Relaxed point defects in YSb3Se6 (P21/m)

Each is one defect in a periodic cell, named by the atoms that it adds and removes. Nearby atoms may have rearranged, and its site needn't be the most stable one. Unless it was free, the lattice is the bulk crystal's, which may come from another functional.

One Se vacancy (Sb18Se35Y6, charge +2), relaxed in r2SCAN+rVV10:
59
Lattice="11.8328 0 0.3566 0 11.8979 0 -2.7823 0 11.7378" pbc="T T T"
Y 2.104 0.989 0.384
Y 2.118 4.955 0.385
Y 2.115 8.923 0.389
Se 4.329 2.975 0.665
Se 4.322 6.932 0.663
Se 4.332 10.892 0.668
Se 11.075 0.984 1.629
Se 11.077 4.951 1.587
Se 11.074 8.921 1.586
Sb 6.442 0.994 2.067
Sb 6.498 4.947 2.085
Sb 6.497 8.929 2.084
Se 1.929 2.977 2.604
Se 1.936 6.936 2.59
Se 1.923 10.895 2.604
Se 8.155 2.947 2.712
Se 8.169 6.934 2.737
Se 8.149 10.93 2.713
Sb -0.527 2.988 3.461
Sb -0.531 10.849 3.469
Sb -0.482 6.92 3.556
Sb 2.74 0.985 5.021
Sb 2.892 4.93 5.031
Sb 2.89 8.939 5.027
Se 0.143 0.972 5.331
Se 0.206 4.94 5.341
Se 6.107 4.93 5.341
Se 0.209 8.908 5.344
Se 6.117 8.942 5.33
Se 8.967 2.932 6.725
Se 8.932 6.943 6.729
Se 8.984 10.967 6.72
Se 3.033 2.95 6.794
Se 3.051 6.936 6.803
Se 3.04 10.913 6.793
Sb 6.184 6.939 7.01
Sb 6.444 10.758 7.237
Sb 6.433 3.136 7.275
Sb 9.654 5.003 8.551
Sb 9.648 8.891 8.558
Sb 9.625 1.001 8.703
Se 7.086 4.851 9.301
Se 7.073 9.047 9.283
Se 0.84 0.993 9.379
Se 0.808 4.984 9.389
Se 0.805 8.901 9.392
Se 7.134 0.985 9.525
Sb 2.501 2.987 9.978
Sb 2.517 6.944 9.986
Sb 2.499 10.898 9.976
Se -2.266 6.945 10.375
Se -2.062 2.999 10.476
Se -2.061 10.881 10.474
Se 4.654 0.995 11.412
Se 4.719 4.949 11.416
Se 4.72 8.93 11.416
Y 6.921 2.938 11.755
Y 6.913 10.934 11.756
Y 6.828 6.932 11.852

One Se vacancy (Sb18Se35Y6, charge -2), loosely relaxed in r2SCAN+rVV10:
59
Lattice="11.8328 0 0.3566 0 11.8979 0 -2.7823 0 11.7378" pbc="T T T"
Y 2.084 0.987 0.385
Y 2.102 4.958 0.41
Y 2.086 8.915 0.386
Se 4.351 2.946 0.72
Se 4.346 6.931 0.713
Se 4.351 10.897 0.723
Se 11.073 0.988 1.669
Se 11.097 4.979 1.702
Se 11.093 8.903 1.654
Sb 6.457 0.936 2.099
Sb 6.535 4.935 2.162
Sb 6.529 8.865 2.154
Se 1.928 2.985 2.655
Se 8.259 6.911 2.683
Se 2 6.993 2.699
Se 1.954 10.949 2.678
Se 8.201 10.889 2.702
Se 8.171 2.923 2.76
Sb -0.548 2.962 3.549
Sb -0.454 7.022 3.619
Sb -0.492 10.911 3.731
Sb 2.931 1.073 4.832
Sb 3.15 8.881 4.957
Sb 2.862 4.948 5.065
Se 5.941 8.59 5.145
Se 0.093 1.014 5.43
Se 5.953 4.719 5.376
Se 0.146 4.974 5.39
Se 0.292 8.985 5.462
Sb 5.853 0.252 5.555
Se 8.837 6.883 6.735
Se 8.802 10.846 6.745
Se 3.651 11.132 6.683
Se 8.662 2.865 6.754
Se 2.866 2.957 6.785
Se 2.961 6.966 6.804
Sb 6.132 6.826 7.013
Sb 5.953 2.696 7.191
Sb 9.492 0.873 8.416
Sb 9.475 8.962 8.492
Sb 9.491 4.888 8.607
Se 0.89 0.969 9.434
Se 0.889 4.953 9.441
Se 0.897 8.928 9.429
Se 7.119 0.934 9.549
Se 7.081 8.914 9.506
Se 7.098 4.93 9.563
Sb 2.575 2.96 10.045
Sb 2.579 6.943 10.056
Sb 2.597 10.903 10.07
Se -1.972 2.993 10.533
Se -1.961 6.889 10.506
Se -1.982 10.882 10.503
Se 4.724 0.979 11.432
Se 4.726 8.908 11.444
Se 4.727 4.932 11.482
Y 7.002 2.935 11.741
Y 6.995 6.945 11.705
Y 6.981 10.865 11.71

One Se vacancy (Sb18Se35Y6, charge -1, atomic moments summing to 0.5 μB), loosely relaxed in r2SCAN+rVV10:
59
Lattice="11.8328 0 0.3566 0 11.8979 0 -2.7823 0 11.7378" pbc="T T T"
Y 2.092 0.991 0.37
Y 2.13 4.968 0.383
Y 2.107 8.924 0.379
Se 4.351 2.951 0.712
Se 4.353 6.934 0.697
Se 4.357 10.902 0.705
Se 11.075 0.997 1.66
Se 11.117 4.972 1.692
Se 11.101 8.904 1.665
Sb 6.464 0.937 2.152
Sb 6.524 4.942 2.168
Sb 6.511 8.861 2.166
Se 1.918 2.996 2.633
Se 1.95 10.934 2.65
Se 8.251 6.912 2.697
Se 2.005 6.984 2.682
Se 8.196 10.882 2.717
Se 8.169 2.932 2.774
Sb -0.556 3.005 3.475
Sb -0.44 7.01 3.631
Sb -0.493 10.85 3.625
Sb 2.814 1.084 4.835
Sb 2.89 4.955 5.041
Sb 3.153 8.883 4.976
Se 5.938 8.592 5.168
Se 0.218 0.953 5.385
Se 6 4.721 5.366
Se 0.178 4.953 5.374
Se 0.252 8.981 5.436
Sb 6.062 0.023 5.718
Se 8.718 10.965 6.72
Se 3.629 11.122 6.673
Se 2.951 2.944 6.769
Se 8.74 2.88 6.783
Se 8.825 6.917 6.759
Se 2.964 6.951 6.799
Sb 6.12 6.799 7.032
Sb 6.035 2.673 7.166
Sb 9.469 0.918 8.517
Sb 9.406 8.971 8.512
Sb 9.495 4.919 8.63
Se 0.885 0.97 9.413
Se 0.89 4.955 9.417
Se 0.887 8.932 9.408
Se 7.023 8.918 9.509
Se 7.088 0.959 9.581
Se 7.088 4.938 9.561
Sb 2.563 2.959 10.039
Sb 2.577 6.951 10.037
Sb 2.593 10.904 10.048
Se -1.99 2.998 10.517
Se -1.997 6.928 10.477
Se -2.009 10.888 10.524
Se 4.701 0.974 11.481
Se 4.714 4.937 11.485
Se 4.705 8.912 11.461
Y 6.971 2.946 11.75
Y 6.949 6.946 11.711
Y 6.953 10.871 11.727

One Se vacancy (Sb18Se35Y6, charge -3, atomic moments summing to 0.5 μB), loosely relaxed in r2SCAN+rVV10:
59
Lattice="11.8328 0 0.3566 0 11.8979 0 -2.7823 0 11.7378" pbc="T T T"
Y 2.098 0.975 0.408
Y 2.087 4.941 0.434
Y 2.095 8.907 0.412
Se 4.36 2.943 0.742
Se 4.357 6.921 0.739
Se 4.346 10.892 0.733
Se 11.087 8.891 1.645
Se 11.086 0.971 1.662
Se 11.061 4.943 1.666
Sb 6.529 4.938 2.121
Sb 6.536 0.957 2.182
Sb 6.516 8.877 2.167
Se 1.959 2.944 2.681
Se 8.225 2.961 2.71
Se 1.965 6.932 2.665
Se 8.237 6.911 2.684
Se 1.96 10.918 2.696
Se 8.255 10.863 2.657
Sb -0.518 2.892 3.567
Sb -0.477 6.987 3.575
Sb -0.488 10.896 3.728
Sb 3.007 0.938 4.991
Sb 2.816 4.927 5.064
Sb 3.086 8.93 5.086
Sb 5.962 0.623 5.235
Se 5.955 8.754 5.225
Se 5.99 4.84 5.291
Se 0.014 0.992 5.438
Se 0.139 4.949 5.392
Se 0.227 8.906 5.434
Se 8.769 2.921 6.744
Se 8.861 6.909 6.733
Se 8.747 10.849 6.749
Se 2.909 2.942 6.819
Se 2.978 6.922 6.847
Se 3.19 10.903 6.848
Sb 6.058 2.826 7.039
Sb 6.154 6.914 6.985
Sb 9.474 0.862 8.409
Sb 9.477 8.981 8.477
Sb 9.528 4.907 8.63
Se 7.098 0.942 9.517
Se 0.869 0.973 9.46
Se 0.898 4.939 9.467
Se 7.121 4.93 9.547
Se 0.875 8.907 9.462
Se 7.091 8.895 9.513
Sb 2.586 2.939 10.07
Sb 2.582 6.936 10.072
Sb 2.569 10.891 10.055
Se -1.956 2.977 10.524
Se -1.939 6.893 10.517
Se -1.979 10.88 10.517
Se 4.756 0.979 11.427
Se 4.728 4.934 11.44
Se 4.724 8.892 11.451
Y 7.006 2.924 11.707
Y 7.009 6.927 11.702
Y 6.976 10.866 11.684

One Y vacancy (Sb18Se36Y5, charge -3), relaxed in r2SCAN+rVV10:
59
Lattice="11.8328 0 0.3566 0 11.8979 0 -2.7823 0 11.7378" pbc="T T T"
Y 2.144 4.892 0.392
Y 2.136 9.002 0.391
Se 4.293 6.937 0.644
Se 4.469 3.026 0.725
Se 4.472 10.842 0.732
Se 11.028 0.995 1.626
Se 11.123 4.926 1.589
Se 11.116 8.955 1.596
Sb 6.437 0.993 2.048
Sb 6.458 4.952 2.045
Sb 6.459 8.932 2.045
Se 8.153 2.984 2.643
Se 1.918 6.95 2.579
Se 8.151 10.896 2.646
Se 1.98 3.018 2.718
Se 8.234 6.938 2.658
Se 1.977 10.867 2.721
Sb -0.493 2.971 3.457
Sb -0.536 6.928 3.511
Sb -0.494 10.894 3.468
Sb 2.808 0.991 4.957
Sb 2.783 4.951 4.981
Sb 2.78 8.933 4.982
Se 6.029 8.978 5.245
Se 0.15 0.99 5.326
Se 6.068 1.007 5.266
Se 6.036 4.931 5.255
Se 0.116 4.993 5.373
Se 0.113 8.875 5.373
Se 8.868 6.962 6.715
Se 2.969 2.989 6.75
Se 8.903 2.973 6.797
Se 2.988 6.939 6.847
Se 2.964 10.894 6.753
Se 8.898 10.939 6.798
Sb 6.267 6.955 7.036
Sb 6.231 10.915 7.043
Sb 6.237 2.989 7.052
Sb 9.555 4.916 8.682
Sb 9.546 8.994 8.675
Sb 9.646 1.009 8.789
Se 1.028 0.996 9.273
Se 0.834 4.931 9.413
Se 7.065 4.997 9.449
Se 0.832 8.958 9.416
Se 7.123 0.996 9.503
Se 7.061 8.899 9.451
Sb 2.504 6.944 9.939
Sb 2.585 2.978 10.041
Sb 2.582 10.911 10.043
Se -2.08 3.028 10.42
Se -2.079 10.88 10.426
Se -2.028 6.947 10.523
Se 4.679 0.999 11.383
Se 4.752 4.998 11.414
Se 4.748 8.894 11.412
Y 6.934 2.963 11.716
Y 6.938 6.944 11.742
Y 6.932 10.925 11.719

One Sb vacancy (Sb17Se36Y6, charge -3), loosely relaxed in r2SCAN+rVV10:
59
Lattice="11.8328 0 0.3566 0 11.8979 0 -2.7823 0 11.7378" pbc="T T T"
Y 2.105 0.999 0.415
Y 2.064 4.941 0.419
Y 2.064 8.954 0.423
Se 4.344 2.974 0.646
Se 4.34 10.898 0.645
Se 4.329 6.933 0.678
Se 11.05 0.989 1.597
Se 11.024 4.982 1.598
Se 11.021 8.898 1.597
Sb 6.468 0.993 2.043
Sb 6.48 4.945 2.042
Sb 6.479 8.94 2.042
Se 1.964 2.956 2.6
Se 1.952 6.941 2.599
Se 1.964 10.933 2.603
Se 8.175 2.973 2.658
Se 8.159 6.94 2.662
Se 8.178 10.906 2.657
Sb -0.471 6.935 3.497
Sb -0.433 2.86 3.635
Sb -0.429 11.003 3.641
Sb 2.908 4.866 5.143
Sb 2.919 9.015 5.149
Se 6.042 0.999 5.277
Se 6.089 4.96 5.285
Se 6.101 8.934 5.289
Se 0.235 0.989 5.364
Se 0.2 4.933 5.381
Se 0.208 8.941 5.384
Se 8.851 3.006 6.717
Se 8.899 6.944 6.732
Se 8.862 10.879 6.719
Se 3.043 6.939 6.828
Se 3.118 2.981 6.855
Se 3.124 10.882 6.879
Sb 5.996 2.949 7.049
Sb 6.224 6.946 7.074
Sb 6.026 10.948 7.056
Sb 9.527 0.995 8.412
Sb 9.55 4.909 8.552
Sb 9.559 8.969 8.573
Se 0.835 0.987 9.389
Se 7.104 0.99 9.449
Se 0.83 4.954 9.425
Se 0.829 8.916 9.426
Se 7.106 4.958 9.462
Se 7.106 8.917 9.46
Sb 2.548 2.976 9.91
Sb 2.549 10.893 9.906
Sb 2.526 6.936 9.996
Se -2.024 2.98 10.462
Se -1.986 6.945 10.463
Se -2.024 10.905 10.463
Se 4.732 0.995 11.394
Se 4.708 4.96 11.378
Se 4.707 8.927 11.377
Y 6.96 2.975 11.712
Y 6.979 6.937 11.695
Y 6.958 10.899 11.71

One interstitial Se atom (Sb18Se37Y6, charge -2), relaxed in r2SCAN+rVV10:
61
Lattice="11.8328 0 0.3566 0 11.8979 0 -2.7823 0 11.7378" pbc="T T T"
Y 2.148 0.983 0.394
Y 2.162 4.96 0.407
Y 2.15 8.938 0.393
Se 4.393 2.962 0.722
Se 4.396 6.947 0.718
Se 4.427 10.9 0.672
Se 11.122 0.991 1.63
Se 11.161 4.957 1.633
Se 11.125 8.918 1.625
Sb 6.578 0.993 2.066
Sb 6.609 4.959 2.125
Sb 6.57 8.926 2.06
Se 2.013 2.974 2.632
Se 2.018 6.945 2.628
Se 1.909 10.912 2.619
Se 8.286 10.908 2.605
Se 8.305 3 2.685
Se 8.3 6.925 2.685
Sb -0.427 6.959 3.534
Sb -0.427 2.945 3.552
Sb -0.495 10.9 3.623
Se 4.98 10.896 3.924
Sb 3.067 0.968 4.954
Sb 3.048 8.93 4.99
Sb 2.908 4.949 5.175
Se 5.988 1.548 5.308
Se 0.217 0.979 5.362
Se 0.186 4.956 5.381
Se 5.998 8.382 5.351
Se 0.213 8.923 5.37
Se 6.017 4.973 5.516
Sb 6.027 10.908 6.39
Se 8.884 10.909 6.593
Se 8.805 3.025 6.841
Se 8.806 6.889 6.846
Se 2.959 10.909 6.806
Se 2.95 2.976 6.904
Se 2.957 6.919 6.915
Sb 6.086 3.089 7.333
Sb 6.091 6.835 7.371
Sb 9.531 0.959 8.475
Sb 9.542 8.961 8.475
Sb 9.669 4.959 8.639
Se 0.914 0.987 9.423
Se 0.91 8.929 9.42
Se 7.134 0.936 9.465
Se 0.898 4.963 9.479
Se 7.144 8.973 9.466
Se 7.275 4.948 9.641
Sb 2.596 2.971 10.035
Sb 2.597 6.951 10.034
Sb 2.619 10.905 9.993
Se -1.927 2.943 10.485
Se -1.928 6.972 10.483
Se -1.945 10.907 10.481
Se 4.784 1.007 11.368
Se 4.777 4.962 11.439
Se 4.788 8.916 11.368
Y 7.031 2.94 11.736
Y 7.036 6.957 11.735
Y 7.027 10.901 11.689

One interstitial Y atom (Sb18Se36Y7, charge +3), relaxed in r2SCAN+rVV10:
61
Lattice="11.8328 0 0.3566 0 11.8979 0 -2.7823 0 11.7378" pbc="T T T"
Y 2.234 4.961 0.32
Y 2.125 0.968 0.373
Y 2.129 8.944 0.363
Se 4.36 2.95 0.606
Se 4.36 6.961 0.598
Se 4.375 10.899 0.76
Se 11.095 0.972 1.549
Se 11.101 8.937 1.543
Se 11.175 4.951 1.574
Sb 6.524 1 2.092
Sb 6.484 4.959 2.081
Sb 6.522 8.917 2.098
Se 1.978 2.952 2.621
Se 8.212 3.01 2.649
Se 8.215 6.906 2.648
Se 1.981 6.968 2.614
Se 1.924 10.906 2.602
Se 8.2 10.907 2.672
Sb -0.523 3.08 3.356
Sb -0.52 6.848 3.352
Sb -0.572 10.903 3.359
Sb 2.793 0.99 5.006
Sb 2.822 4.952 4.953
Sb 2.794 8.922 5.003
Se 0.101 0.963 5.323
Se 5.962 0.986 5.267
Se 0.111 4.957 5.26
Se 5.992 4.958 5.255
Se 0.11 8.929 5.328
Se 5.966 8.943 5.269
Se 8.795 3.015 6.688
Se 8.79 6.911 6.687
Se 8.937 10.92 6.658
Se 2.93 2.986 6.761
Se 2.94 6.92 6.759
Se 2.868 10.904 6.865
Sb 6.068 2.983 7.041
Sb 6.056 6.937 7.036
Sb 6.291 10.913 7.038
Y -0.057 10.92 7.511
Sb 9.49 4.97 8.531
Sb 9.472 1.23 8.579
Sb 9.455 8.718 8.559
Se 0.877 4.958 9.349
Se 7.068 0.989 9.448
Se 7.056 8.924 9.444
Se 0.917 0.961 9.464
Se 7.059 4.958 9.465
Se 0.914 8.959 9.458
Sb 2.624 6.872 9.946
Sb 2.625 3.04 9.957
Sb 2.704 10.903 10.164
Se -1.894 10.911 10.334
Se -2.066 6.944 10.444
Se -2.067 2.98 10.452
Se 4.698 0.997 11.391
Se 4.645 4.962 11.375
Se 4.696 8.931 11.397
Y 6.886 2.959 11.67
Y 6.885 6.948 11.67
Y 6.962 10.905 11.663

One interstitial Sb atom (Sb19Se36Y6, charge +5), loosely relaxed in r2SCAN+rVV10:
61
Lattice="11.8328 0 0.3566 0 11.8979 0 -2.7823 0 11.7378" pbc="T T T"
Y 2.16 0.983 0.367
Y 2.053 4.971 0.424
Y 2.152 8.94 0.374
Se 4.386 2.963 0.681
Se 4.388 6.949 0.689
Se 4.341 10.897 0.677
Se 11.077 0.948 1.557
Se 11.07 8.974 1.597
Se 11.047 4.923 1.678
Sb 6.337 1.204 1.949
Sb 6.344 8.709 1.949
Sb 6.505 4.953 2.115
Se 1.971 2.952 2.631
Se 1.94 6.967 2.635
Se 8.167 2.965 2.676
Se 8.171 6.937 2.671
Se 2.338 10.893 2.675
Se 7.925 10.911 2.717
Sb 10.409 10.929 3.185
Sb -0.507 6.821 3.505
Sb -0.457 3.008 3.566
Sb 2.968 5.001 4.94
Sb 0.872 10.804 4.85
Sb 3.656 8.708 5.014
Sb 3.37 1.255 5.069
Se 6.122 1.024 5.336
Se 6.171 4.976 5.259
Se 0.252 4.934 5.36
Se 6.266 8.909 5.358
Se 0.361 1.242 5.678
Se -0.069 8.66 5.653
Se 2.98 10.826 6.584
Se 8.988 3.002 6.778
Se 3.131 6.903 6.802
Se 8.957 6.926 6.797
Se 8.897 10.927 6.776
Se 3.167 3.131 6.861
Sb 6.297 3.065 7.087
Sb 6.311 6.839 7.151
Sb 6.353 10.959 7.278
Sb 9.549 4.958 8.626
Sb 9.604 1.038 8.669
Sb 9.589 8.934 8.679
Se 0.81 1.029 9.382
Se 7.079 1.004 9.411
Se 0.797 8.895 9.39
Se 7.063 8.916 9.416
Se 0.807 4.958 9.475
Se 7.071 4.957 9.481
Sb 2.428 10.906 9.919
Sb 2.549 2.99 9.973
Sb 2.537 6.934 9.976
Se -2.076 10.906 10.5
Se -2.149 2.926 10.585
Se -2.142 6.996 10.595
Se 4.639 0.995 11.35
Se 4.624 4.967 11.395
Se 4.642 8.923 11.356
Y 6.838 10.903 11.54
Y 6.784 2.996 11.717
Y 6.804 6.916 11.714

One interstitial Sb atom (Sb19Se36Y6, charge +3), relaxed in r2SCAN+rVV10:
61
Lattice="11.8328 0 0.3566 0 11.8979 0 -2.7823 0 11.7378" pbc="T T T"
Y 2.116 0.958 0.373
Y 2.156 4.907 0.401
Y 2.148 8.909 0.398
Se 4.349 2.931 0.645
Se 4.35 10.868 0.637
Se 4.365 6.905 0.669
Se 11.075 0.956 1.602
Se 11.106 4.926 1.56
Se 11.097 8.889 1.56
Sb 6.299 0.949 1.893
Sb 6.392 4.987 2.127
Sb 6.407 8.832 2.143
Se 1.966 2.938 2.59
Se 8.064 2.895 2.647
Se 1.955 6.908 2.594
Se 1.977 10.873 2.596
Se 8.141 6.899 2.748
Se 8.095 10.921 2.665
Sb -0.486 3.007 3.423
Sb -0.479 10.781 3.414
Sb -0.472 6.896 3.552
Sb 8.62 0.989 4.817
Sb 2.704 0.956 5.003
Sb 2.89 4.927 5.017
Sb 2.884 8.875 5.005
Se 0.115 0.947 5.313
Se 6.017 0.983 5.299
Se 0.188 4.907 5.335
Se 6.048 4.935 5.337
Se 0.194 8.886 5.334
Se 6.063 8.884 5.337
Se 8.863 10.893 6.739
Se 3.022 2.92 6.789
Se 8.839 2.951 6.769
Se 2.997 6.901 6.799
Se 8.894 6.906 6.81
Se 3.037 10.881 6.78
Sb 6.169 6.908 7.105
Sb 6.153 3.039 7.199
Sb 6.176 10.795 7.176
Sb 9.617 0.962 8.736
Sb 9.569 5.038 8.715
Sb 9.554 8.771 8.725
Se 0.868 0.959 9.367
Se 0.821 4.957 9.406
Se 0.813 8.858 9.397
Se 7.041 8.91 9.447
Se 7.116 0.959 9.47
Se 7.061 4.905 9.454
Sb 2.53 10.854 9.94
Sb 2.536 2.954 9.952
Sb 2.54 6.908 9.97
Se -2.043 2.941 10.468
Se -2.167 6.917 10.458
Se -2.045 10.878 10.468
Se 4.668 0.959 11.325
Se 4.673 4.893 11.485
Se 4.683 8.935 11.506
Y 6.931 2.925 11.692
Y 6.94 10.898 11.698
Y 6.784 6.912 11.783

Se in place of one Y atom (Sb18Se37Y5, charge +1), loosely relaxed in r2SCAN+rVV10:
60
Lattice="11.8328 0 0.3566 0 11.8979 0 -2.7823 0 11.7378" pbc="T T T"
Y 2.21 4.942 0.448
Y 2.2 8.924 0.447
Se 4.403 6.928 0.719
Se 4.496 3.037 0.805
Se 4.469 10.807 0.815
Se 11.052 0.983 1.609
Se 11.161 4.937 1.624
Se 11.155 8.928 1.629
Sb 6.531 4.922 2.006
Sb 6.528 8.94 2.017
Sb 6.485 0.984 2.11
Se 1.965 6.942 2.631
Se 8.272 6.929 2.639
Se 8.235 2.941 2.671
Se 1.996 2.977 2.71
Se 1.989 10.883 2.738
Se 8.229 10.909 2.674
Sb -0.578 6.927 3.322
Sb -0.414 3.013 3.644
Sb -0.431 10.847 3.651
Sb 2.885 0.993 4.998
Sb 2.82 4.923 4.968
Sb 2.788 8.958 4.955
Se 6.052 1 5.324
Se 6.076 4.997 5.286
Se 6.067 8.887 5.28
Se 0.216 0.984 5.441
Se 0.171 4.987 5.38
Se 0.153 8.87 5.397
Se 8.827 3 6.673
Se 8.828 6.956 6.708
Se 8.814 10.898 6.665
Se 3.023 2.983 6.805
Se 3.013 6.929 6.804
Se 3.015 10.896 6.804
Sb 6.086 3.01 7.091
Sb 5.929 6.943 7.058
Sb 6.052 10.884 7.073
Sb 9.434 1.001 8.371
Sb 9.577 5.05 8.445
Sb 9.556 8.882 8.419
Se 7.047 0.985 9.446
Se 0.825 4.916 9.462
Se 7.211 4.93 9.507
Se 0.827 8.929 9.46
Se 7.192 8.939 9.504
Se 0.763 0.979 9.562
Sb 2.512 6.918 10.002
Sb 2.509 2.937 10.093
Sb 2.501 10.903 10.109
Se -2.104 2.923 10.536
Se -1.956 6.926 10.477
Se -2.099 10.938 10.521
Se 4.764 4.994 11.349
Se 4.696 0.985 11.434
Se 4.747 8.877 11.354
Y 6.85 2.982 11.717
Y 7.003 6.929 11.714
Y 6.842 10.872 11.714
Se -1.322 0.973 11.761

Se in place of one Y atom (Sb18Se37Y5, charge -1), loosely relaxed in r2SCAN+rVV10:
60
Lattice="11.8328 0 0.3566 0 11.8979 0 -2.7823 0 11.7378" pbc="T T T"
Se 1.385 0.502 0.34
Y 2.158 4.91 0.413
Y 2.138 9.011 0.445
Se 4.362 6.937 0.733
Se 4.498 3.044 0.783
Se 4.439 10.849 0.789
Se 11.01 0.966 1.579
Se 11.135 4.919 1.609
Se 11.133 8.975 1.644
Sb 6.501 4.928 2
Sb 6.513 8.948 2.013
Sb 6.492 1.007 2.059
Se 8.259 2.941 2.605
Se 1.944 6.936 2.607
Se 8.249 6.946 2.63
Se 8.221 10.922 2.632
Se 1.982 2.91 2.675
Se 2.079 10.694 3.034
Sb -0.548 6.893 3.405
Sb -0.41 2.993 3.618
Sb -0.423 10.78 3.754
Sb 2.872 0.973 5.039
Sb 2.864 4.929 5.062
Sb 2.809 8.895 5.064
Se 5.938 8.99 5.192
Se 6.043 1.056 5.265
Se 6.073 4.996 5.255
Se 0.156 4.957 5.371
Se 0.199 0.987 5.462
Se 0.091 8.777 5.49
Se 8.799 7.034 6.572
Se 8.835 10.963 6.634
Se 8.889 3.044 6.745
Se 3.015 2.974 6.831
Se 2.997 10.878 6.843
Se 3.038 6.773 6.958
Sb 6.117 6.982 7.03
Sb 6.125 10.934 7.006
Sb 6.204 3.032 7.074
Sb 9.497 8.89 8.261
Sb 9.546 1.087 8.527
Sb 9.597 4.994 8.753
Se 0.891 0.985 9.396
Se 7.084 1.016 9.418
Se 7.067 5.071 9.395
Se 7.137 8.95 9.413
Se 0.826 4.938 9.464
Se 0.802 8.939 9.46
Sb 2.5 6.943 10.003
Sb 2.527 2.94 10.064
Sb 2.507 10.911 10.077
Se -2.093 3.11 10.301
Se -2.137 10.869 10.416
Se -1.99 6.958 10.525
Se 4.712 1.003 11.38
Se 4.767 5.019 11.372
Se 4.761 8.89 11.351
Y 6.911 3.033 11.612
Y 6.986 6.961 11.725
Y 6.845 10.872 11.668

Se in place of one Y atom (Sb18Se37Y5, charge -2, atomic moments summing to 0.6 μB), loosely relaxed in r2SCAN+rVV10:
60
Lattice="11.8328 0 0.3566 0 11.8979 0 -2.7823 0 11.7378" pbc="T T T"
Y 2.151 4.939 0.408
Y 2.037 9.182 0.399
Se 1.646 0.322 0.624
Se 4.49 3.049 0.77
Se 4.374 6.96 0.759
Se 4.364 10.938 0.777
Se 11.155 0.888 1.573
Se 11.133 4.927 1.6
Se 11.087 9.009 1.597
Sb 6.457 4.948 1.966
Sb 6.529 8.955 2.031
Sb 6.541 1.028 2.066
Se 8.282 2.963 2.589
Se 1.919 6.997 2.568
Se 8.22 6.971 2.623
Se 8.257 10.936 2.612
Se 2.048 3.066 2.8
Se 2.086 10.708 3.087
Sb -0.529 6.933 3.472
Sb -0.403 3.046 3.583
Sb -0.456 10.834 3.701
Sb 2.844 4.977 5.049
Sb 2.837 0.997 5.069
Sb 2.79 8.88 5.15
Se 6.011 1.007 5.24
Se 5.957 4.896 5.184
Se 5.94 8.946 5.215
Se 0.153 1.011 5.438
Se 0.098 5.019 5.387
Se 0.056 8.81 5.489
Se 8.783 6.879 6.59
Se 8.865 3.011 6.725
Se 8.859 10.92 6.66
Se 2.949 3.026 6.824
Se 2.976 10.888 6.872
Sb 6.2 2.993 7.028
Se 2.98 6.836 7.017
Sb 6.195 6.906 7.022
Sb 6.183 10.892 7.004
Sb 9.503 8.903 8.437
Sb 9.587 1.027 8.606
Sb 9.568 4.938 8.669
Se 0.959 1.034 9.299
Se 7.028 8.835 9.321
Se 7.093 1.008 9.406
Se 7.075 4.999 9.411
Se 0.825 4.964 9.488
Se 0.799 8.95 9.483
Sb 2.51 6.963 10.009
Sb 2.557 2.987 10.064
Se -2.172 10.757 10.12
Sb 2.49 10.947 10.075
Se -2.061 3.043 10.349
Se -2.014 6.963 10.495
Se 4.734 1.01 11.372
Se 4.792 5.007 11.367
Se 4.746 8.922 11.362
Y 6.97 2.993 11.63
Y 6.902 10.867 11.595
Y 6.973 6.954 11.712

Se in place of one Sb atom (Sb17Se37Y6, charge +1), loosely relaxed in r2SCAN+rVV10:
60
Lattice="11.8328 0 0.3566 0 11.8979 0 -2.7823 0 11.7378" pbc="T T T"
Y 2.114 0.994 0.344
Y 2.129 4.947 0.376
Y 2.121 8.937 0.379
Se 4.336 2.955 0.648
Se 4.35 6.936 0.666
Se 4.335 10.913 0.651
Se 11.093 0.987 1.637
Se 11.105 4.98 1.628
Se 11.098 8.891 1.631
Sb 6.595 0.986 2.052
Sb 6.474 4.95 2.073
Sb 6.475 8.923 2.072
Se 1.958 2.965 2.601
Se 1.951 6.939 2.615
Se 1.952 10.915 2.607
Se 8.212 2.975 2.687
Se 8.154 6.936 2.703
Se 8.21 10.897 2.69
Sb -0.483 2.959 3.504
Sb -0.498 6.926 3.518
Sb -0.487 10.899 3.518
Sb 2.855 0.982 4.936
Sb 2.882 4.982 4.979
Sb 2.879 8.894 4.982
Se 6.052 0.998 5.234
Se 0.204 0.984 5.348
Se 0.231 4.948 5.347
Se 6.223 4.91 5.339
Se 6.218 8.972 5.334
Se 0.228 8.914 5.352
Se 3.034 2.97 6.752
Se 3.084 6.935 6.776
Se 8.98 6.948 6.807
Se 3.036 10.9 6.755
Se 8.873 2.82 6.886
Se 8.887 11.078 6.878
Sb 6.058 2.954 7.058
Sb 6.342 6.943 7.129
Sb 6.085 10.931 7.056
Se 9.255 1.026 8.517
Sb 9.588 4.955 8.719
Sb 9.589 8.976 8.717
Se 0.765 0.992 9.343
Se 0.839 4.972 9.376
Se 0.833 8.911 9.378
Se 7.088 4.957 9.483
Se 7.089 8.931 9.478
Se 7.021 0.989 9.632
Sb 2.483 2.95 9.953
Sb 2.546 6.939 9.987
Sb 2.477 10.927 9.953
Se -2.071 2.972 10.474
Se -2.069 6.94 10.473
Se -2.061 10.909 10.48
Se 4.75 1 11.288
Se 4.682 4.954 11.412
Se 4.688 8.938 11.413
Y 6.889 6.939 11.728
Y 6.939 3.007 11.763
Y 6.95 10.87 11.767
